Relaxed structures from a DFT study of CH2C(CH2)N adsorbed on Si-terminated TaSi2(10-12)

They can include metastable forms and reference structures, such as a clean host or a free molecule. Learned potentials proposed many of the starting structures, and made any amorphous part.

A slab (C3H4NSi60Ta27), relaxed in rev-vdW-DF2 with the first 45 atoms held:
95
Lattice="14.3049 0 0 -4.6427 10.6756 0 0 0 25" pbc="T T F"
Si 10.787 1.638 6
Si 6.519 2.264 6.038
Si -0.298 5.197 6
Si 9.74 5.822 6.038
Si 2.923 8.755 6
Si -1.344 9.381 6.038
Si 13.721 0.529 6.488
Si 2.636 4.087 6.488
Si 5.857 7.646 6.488
Ta 8.317 0.564 6.88
Si 4.068 1.101 6.86
Ta 11.538 4.123 6.88
Si 7.289 4.66 6.86
Ta 0.454 7.681 6.88
Si 10.509 8.218 6.86
Ta 0.257 3.004 7.31
Ta 3.478 6.563 7.31
Ta 6.698 10.121 7.31
Ta 1.67 0.107 7.74
Ta 4.891 3.665 7.74
Ta 8.112 7.224 7.74
Si 9.069 3.049 7.759
Si -2.015 6.607 7.759
Si 1.205 10.166 7.759
Si 12.182 1.921 8.132
Si 1.098 5.48 8.132
Si 4.319 9.038 8.132
Si 6.761 2.045 8.581
Si 2.493 2.671 8.62
Si 9.981 5.604 8.581
Si 5.714 6.229 8.62
Si -1.103 9.162 8.581
Si 8.935 9.788 8.62
Si 9.695 0.936 9.069
Si -1.389 4.494 9.069
Si 1.831 8.053 9.069
Si 0.042 1.508 9.442
Si 3.263 5.067 9.442
Si 6.483 8.625 9.442
Ta 4.291 0.971 9.461
Ta 7.512 4.53 9.461
Ta 10.733 8.088 9.461
Ta 10.536 3.411 9.891
Ta -0.548 6.97 9.891
Ta 2.672 10.528 9.891
Ta 11.949 0.511 10.29
Si 5.053 3.435 10.333
Ta 0.876 4.074 10.335
Si 8.284 7.008 10.321
Ta 4.088 7.619 10.288
Si -2.82 10.561 10.315
Si 8.193 2.308 10.681
Si 11.387 5.888 10.702
Si 0.309 9.433 10.682
Si 2.748 2.456 11.192
Si 12.789 3.089 11.169
Si 5.963 6.019 11.246
Si 1.696 6.635 11.171
Si 4.901 10.193 11.156
Si 9.147 9.575 11.255
Si 5.654 1.304 11.683
Si -2.234 8.476 11.722
Si 8.815 4.921 11.82
Ta 0.275 1.397 12.026
Ta 6.719 8.556 12.005
Si 10.439 1.897 12.146
Ta 3.55 4.982 12.063
Si -0.696 5.491 12.172
Si 2.511 9.04 12.178
Ta 3.333 0.209 12.387
Ta 9.755 7.35 12.415
Ta 6.528 3.723 12.45
Ta 7.911 0.914 12.838
Ta 11.138 4.476 12.84
Ta 0.04 8.02 12.815
Si 12.215 0.288 12.93
Si 4.295 7.467 12.896
Si 1.236 3.76 13.035
Si 7.282 6.36 13.286
Si -3.739 9.778 13.261
Si 3.426 2.588 13.525
Si 12.823 2.686 13.57
Si 9.001 3.196 13.608
N 4.643 3.99 13.634
Si 1.6 6.144 13.586
Si -2.213 6.87 13.611
Si 4.97 9.822 13.575
Si 1.018 10.364 13.62
C 5.678 4.238 14.562
C 6.241 5.617 14.816
H 5.931 2.129 14.962
C 6.357 3.13 15.045
H 5.439 6.346 15.011
H 7.181 3.254 15.747
H 6.901 5.576 15.695

A slab (C3H4NSi60Ta27), relaxed in rev-vdW-DF2 with the first 45 atoms held:
95
Lattice="14.3049 0 0 -4.6427 10.6756 0 0 0 25" pbc="T T F"
Si 10.787 1.638 6
Si 6.519 2.264 6.038
Si -0.298 5.197 6
Si 9.74 5.822 6.038
Si 2.923 8.755 6
Si -1.344 9.381 6.038
Si 13.721 0.529 6.488
Si 2.636 4.087 6.488
Si 5.857 7.646 6.488
Ta 8.317 0.564 6.88
Si 4.068 1.101 6.86
Ta 11.538 4.123 6.88
Si 7.289 4.66 6.86
Ta 0.454 7.681 6.88
Si 10.509 8.218 6.86
Ta 0.257 3.004 7.31
Ta 3.478 6.563 7.31
Ta 6.698 10.121 7.31
Ta 1.67 0.107 7.74
Ta 4.891 3.665 7.74
Ta 8.112 7.224 7.74
Si 9.069 3.049 7.759
Si -2.015 6.607 7.759
Si 1.205 10.166 7.759
Si 12.182 1.921 8.132
Si 1.098 5.48 8.132
Si 4.319 9.038 8.132
Si 6.761 2.045 8.581
Si 2.493 2.671 8.62
Si 9.981 5.604 8.581
Si 5.714 6.229 8.62
Si -1.103 9.162 8.581
Si 8.935 9.788 8.62
Si 9.695 0.936 9.069
Si -1.389 4.494 9.069
Si 1.831 8.053 9.069
Si 0.042 1.508 9.442
Si 3.263 5.067 9.442
Si 6.483 8.625 9.442
Ta 4.291 0.971 9.461
Ta 7.512 4.53 9.461
Ta 10.733 8.088 9.461
Ta 10.536 3.411 9.891
Ta -0.548 6.97 9.891
Ta 2.672 10.528 9.891
Ta 11.962 0.522 10.317
Si 5.045 3.444 10.31
Ta 0.868 4.075 10.303
Si 8.258 6.997 10.304
Ta 4.083 7.638 10.307
Si -2.812 10.589 10.309
Si 8.169 2.324 10.693
Si 11.403 5.876 10.675
Si 0.316 9.44 10.693
Si 2.696 2.453 11.247
Si 12.762 3.071 11.186
Si 1.692 6.644 11.173
Si 4.91 10.207 11.181
Si 5.908 6.014 11.268
Si 9.132 9.577 11.332
Si 5.642 1.372 11.717
Si 8.849 4.905 11.72
Si -2.209 8.449 11.71
Ta 0.276 1.414 12.001
Ta 3.487 4.957 12.035
Ta 6.721 8.521 12.022
Si 10.358 1.976 12.227
Si -0.706 5.539 12.168
Si 2.522 9.05 12.197
Ta 9.769 7.307 12.341
Ta 3.335 0.22 12.377
Ta 6.529 3.789 12.392
Ta 7.899 0.923 12.837
Ta 11.126 4.5 12.815
Ta 0.035 8.05 12.847
Si 4.336 7.391 12.946
Si 11.946 0.272 12.958
Si 1.049 3.894 12.95
Si 4.111 2.653 13.249
Si 7.384 6.229 13.24
Si -3.631 9.835 13.256
Si -1.268 3.004 13.636
Si 8.849 3.337 13.649
Si 1.687 6.247 13.583
Si -2.248 6.888 13.634
Si 4.879 9.752 13.601
Si 0.999 10.445 13.616
N 13.252 1.18 13.885
H 8.961 9.222 14.983
C 9.779 9.963 14.971
C 13.884 0.679 15.084
H -3.843 9.729 15.801
C -0.284 1.457 16.169
H -0.693 2.469 16.216
H 0.24 1.088 17.048

A slab (C3H4NSi60Ta27), relaxed in rev-vdW-DF2 with the first 45 atoms held:
95
Lattice="14.3049 0 0 -4.6427 10.6756 0 0 0 25" pbc="T T F"
Si 10.787 1.638 6
Si 6.519 2.264 6.038
Si -0.298 5.197 6
Si 9.74 5.822 6.038
Si 2.923 8.755 6
Si -1.344 9.381 6.038
Si 13.721 0.529 6.488
Si 2.636 4.087 6.488
Si 5.857 7.646 6.488
Ta 8.317 0.564 6.88
Si 4.068 1.101 6.86
Ta 11.538 4.123 6.88
Si 7.289 4.66 6.86
Ta 0.454 7.681 6.88
Si 10.509 8.218 6.86
Ta 0.257 3.004 7.31
Ta 3.478 6.563 7.31
Ta 6.698 10.121 7.31
Ta 1.67 0.107 7.74
Ta 4.891 3.665 7.74
Ta 8.112 7.224 7.74
Si 9.069 3.049 7.759
Si -2.015 6.607 7.759
Si 1.205 10.166 7.759
Si 12.182 1.921 8.132
Si 1.098 5.48 8.132
Si 4.319 9.038 8.132
Si 6.761 2.045 8.581
Si 2.493 2.671 8.62
Si 9.981 5.604 8.581
Si 5.714 6.229 8.62
Si -1.103 9.162 8.581
Si 8.935 9.788 8.62
Si 9.695 0.936 9.069
Si -1.389 4.494 9.069
Si 1.831 8.053 9.069
Si 0.042 1.508 9.442
Si 3.263 5.067 9.442
Si 6.483 8.625 9.442
Ta 4.291 0.971 9.461
Ta 7.512 4.53 9.461
Ta 10.733 8.088 9.461
Ta 10.536 3.411 9.891
Ta -0.548 6.97 9.891
Ta 2.672 10.528 9.891
Ta 11.957 0.516 10.339
Si 5.066 3.457 10.318
Ta 0.866 4.068 10.293
Si 8.263 7.002 10.316
Ta 4.086 7.632 10.294
Si -2.818 10.55 10.318
Si 8.173 2.33 10.707
Si 11.399 5.878 10.688
Si 0.339 9.427 10.674
Si 2.729 2.467 11.213
Si 12.782 3.074 11.173
Si 1.682 6.64 11.161
Si 9.193 9.572 11.182
Si 4.926 10.209 11.176
Si 5.924 6.018 11.258
Si 8.853 4.922 11.727
Si -2.2 8.436 11.662
Si 5.612 1.371 11.795
Ta 0.339 1.407 12.032
Ta 3.492 4.989 12.014
Ta 6.718 8.52 12.026
Si 10.393 1.941 12.184
Si -0.701 5.488 12.212
Si 2.559 9.035 12.172
Ta 3.303 0.207 12.38
Ta 6.527 3.792 12.416
Ta 9.774 7.34 12.388
Ta 7.912 0.915 12.849
Ta 11.135 4.466 12.819
Ta 0.042 8.043 12.834
Si 1.095 3.867 12.918
Si 4.342 7.404 12.933
Si 12.358 0.194 13.045
Si 4.055 2.766 13.256
Si 7.346 6.224 13.261
Si 9.929 9.722 13.508
N 1.58 0.344 13.634
Si 12.696 2.59 13.587
Si 8.868 3.313 13.614
Si 1.712 6.25 13.575
Si -2.216 6.869 13.627
Si 4.947 9.795 13.577
Si 1.067 10.338 13.597
C 1.872 1.134 14.797
C 3.24 1.814 14.819
H 3.994 1.089 15.179
H 3.218 2.613 15.579
C 1.033 1.23 15.842
H 0.075 0.703 15.857
H 1.282 1.847 16.705

A slab (C3H4NSi60Ta27), relaxed in rev-vdW-DF2 with the first 45 atoms held:
95
Lattice="14.3049 0 0 -4.6427 10.6756 0 0 0 25" pbc="T T F"
Si 10.787 1.638 6
Si 6.519 2.264 6.038
Si -0.298 5.197 6
Si 9.74 5.822 6.038
Si 2.923 8.755 6
Si -1.344 9.381 6.038
Si 13.721 0.529 6.488
Si 2.636 4.087 6.488
Si 5.857 7.646 6.488
Ta 8.317 0.564 6.88
Si 4.068 1.101 6.86
Ta 11.538 4.123 6.88
Si 7.289 4.66 6.86
Ta 0.454 7.681 6.88
Si 10.509 8.218 6.86
Ta 0.257 3.004 7.31
Ta 3.478 6.563 7.31
Ta 6.698 10.121 7.31
Ta 1.67 0.107 7.74
Ta 4.891 3.665 7.74
Ta 8.112 7.224 7.74
Si 9.069 3.049 7.759
Si -2.015 6.607 7.759
Si 1.205 10.166 7.759
Si 12.182 1.921 8.132
Si 1.098 5.48 8.132
Si 4.319 9.038 8.132
Si 6.761 2.045 8.581
Si 2.493 2.671 8.62
Si 9.981 5.604 8.581
Si 5.714 6.229 8.62
Si -1.103 9.162 8.581
Si 8.935 9.788 8.62
Si 9.695 0.936 9.069
Si -1.389 4.494 9.069
Si 1.831 8.053 9.069
Si 0.042 1.508 9.442
Si 3.263 5.067 9.442
Si 6.483 8.625 9.442
Ta 4.291 0.971 9.461
Ta 7.512 4.53 9.461
Ta 10.733 8.088 9.461
Ta 10.536 3.411 9.891
Ta -0.548 6.97 9.891
Ta 2.672 10.528 9.891
Ta 11.946 0.514 10.3
Si 5.062 3.44 10.344
Ta 0.859 4.071 10.303
Si 8.271 7.002 10.311
Ta 4.088 7.633 10.299
Si -2.827 10.552 10.304
Si 8.192 2.317 10.685
Si 11.404 5.886 10.7
Si 0.322 9.436 10.691
Si 2.714 2.452 11.186
Si 12.781 3.084 11.175
Si 5.949 6.035 11.236
Si 1.708 6.626 11.171
Si 4.903 10.199 11.171
Si 9.143 9.576 11.255
Si 5.667 1.326 11.664
Si 8.875 4.913 11.707
Si -2.214 8.46 11.717
Ta 0.29 1.405 12.03
Ta 6.726 8.537 12.022
Ta 3.539 4.927 12.061
Si 10.397 1.935 12.212
Si -0.678 5.487 12.209
Si 2.523 9.059 12.226
Ta 3.312 0.203 12.358
Ta 6.518 3.815 12.447
Ta 9.762 7.347 12.386
Ta 7.899 0.943 12.844
Ta 11.134 4.478 12.845
Ta 0.061 8.024 12.828
Si 12.202 0.278 12.937
Si 1.183 3.803 12.93
Si 4.318 7.413 12.936
Si 7.425 6.246 13.236
Si -3.706 9.767 13.233
Si 3.41 2.495 13.6
Si 12.789 2.674 13.575
Si 8.863 3.339 13.632
N 4.756 3.818 13.629
Si 1.704 6.215 13.59
Si -2.213 6.872 13.623
Si 4.917 9.797 13.579
Si 0.97 10.457 13.629
C 4.501 4.079 15.033
C 3.401 3.109 15.421
H 5.953 5.575 15.448
H 2.489 3.564 15.832
C 5.136 4.954 15.82
H 3.755 2.324 16.108
H 4.847 5.052 16.866

A slab (C3H4NSi60Ta27), relaxed in rev-vdW-DF2 with the first 45 atoms held:
95
Lattice="14.3049 0 0 -4.6427 10.6756 0 0 0 25" pbc="T T F"
Si 10.787 1.638 6
Si 6.519 2.264 6.038
Si -0.298 5.197 6
Si 9.74 5.822 6.038
Si 2.923 8.755 6
Si -1.344 9.381 6.038
Si 13.721 0.529 6.488
Si 2.636 4.087 6.488
Si 5.857 7.646 6.488
Ta 8.317 0.564 6.88
Si 4.068 1.101 6.86
Ta 11.538 4.123 6.88
Si 7.289 4.66 6.86
Ta 0.454 7.681 6.88
Si 10.509 8.218 6.86
Ta 0.257 3.004 7.31
Ta 3.478 6.563 7.31
Ta 6.698 10.121 7.31
Ta 1.67 0.107 7.74
Ta 4.891 3.665 7.74
Ta 8.112 7.224 7.74
Si 9.069 3.049 7.759
Si -2.015 6.607 7.759
Si 1.205 10.166 7.759
Si 12.182 1.921 8.132
Si 1.098 5.48 8.132
Si 4.319 9.038 8.132
Si 6.761 2.045 8.581
Si 2.493 2.671 8.62
Si 9.981 5.604 8.581
Si 5.714 6.229 8.62
Si -1.103 9.162 8.581
Si 8.935 9.788 8.62
Si 9.695 0.936 9.069
Si -1.389 4.494 9.069
Si 1.831 8.053 9.069
Si 0.042 1.508 9.442
Si 3.263 5.067 9.442
Si 6.483 8.625 9.442
Ta 4.291 0.971 9.461
Ta 7.512 4.53 9.461
Ta 10.733 8.088 9.461
Ta 10.536 3.411 9.891
Ta -0.548 6.97 9.891
Ta 2.672 10.528 9.891
Ta 11.946 0.524 10.299
Si 5.042 3.44 10.314
Ta 0.865 4.066 10.299
Si 8.247 6.985 10.29
Ta 4.08 7.629 10.296
Si -2.787 10.589 10.334
Si 8.177 2.325 10.691
Si 11.416 5.869 10.698
Si 0.306 9.443 10.72
Si 12.767 3.086 11.176
Si 1.68 6.624 11.173
Si 9.1 9.566 11.215
Si 4.921 10.197 11.159
Si 2.708 2.445 11.273
Si 5.916 6.012 11.262
Si 5.634 1.352 11.729
Si 8.865 4.905 11.709
Si -2.211 8.486 11.688
Ta 0.27 1.425 12.002
Ta 3.5 4.967 12.023
Ta 6.729 8.518 12.021
Si 10.399 1.918 12.219
Si -0.699 5.508 12.241
Si 2.558 9.015 12.154
Ta 9.739 7.332 12.308
Ta 6.545 3.783 12.39
Ta 3.308 0.232 12.533
Ta 7.924 0.905 12.823
Ta 11.122 4.445 12.832
Si 12.214 0.261 12.945
Si 1.108 3.818 12.944
Si 4.345 7.385 12.935
Ta 0.029 8.05 12.905
Si 4.192 2.715 13.232
Si 7.389 6.229 13.235
Si -3.792 9.859 13.185
Si 12.755 2.638 13.587
Si 8.867 3.314 13.627
Si 1.727 6.238 13.583
Si -2.345 6.808 13.598
Si 4.921 9.765 13.564
Si 1.107 10.396 13.577
N -1.479 8.059 14.524
C -2.116 9.192 14.899
C -3.613 9.225 15.019
C -1.479 10.48 14.993
H 10.243 8.242 15.217
H 2.528 0.587 15.422
H -0.485 10.481 15.448
H -3.981 9.972 15.735
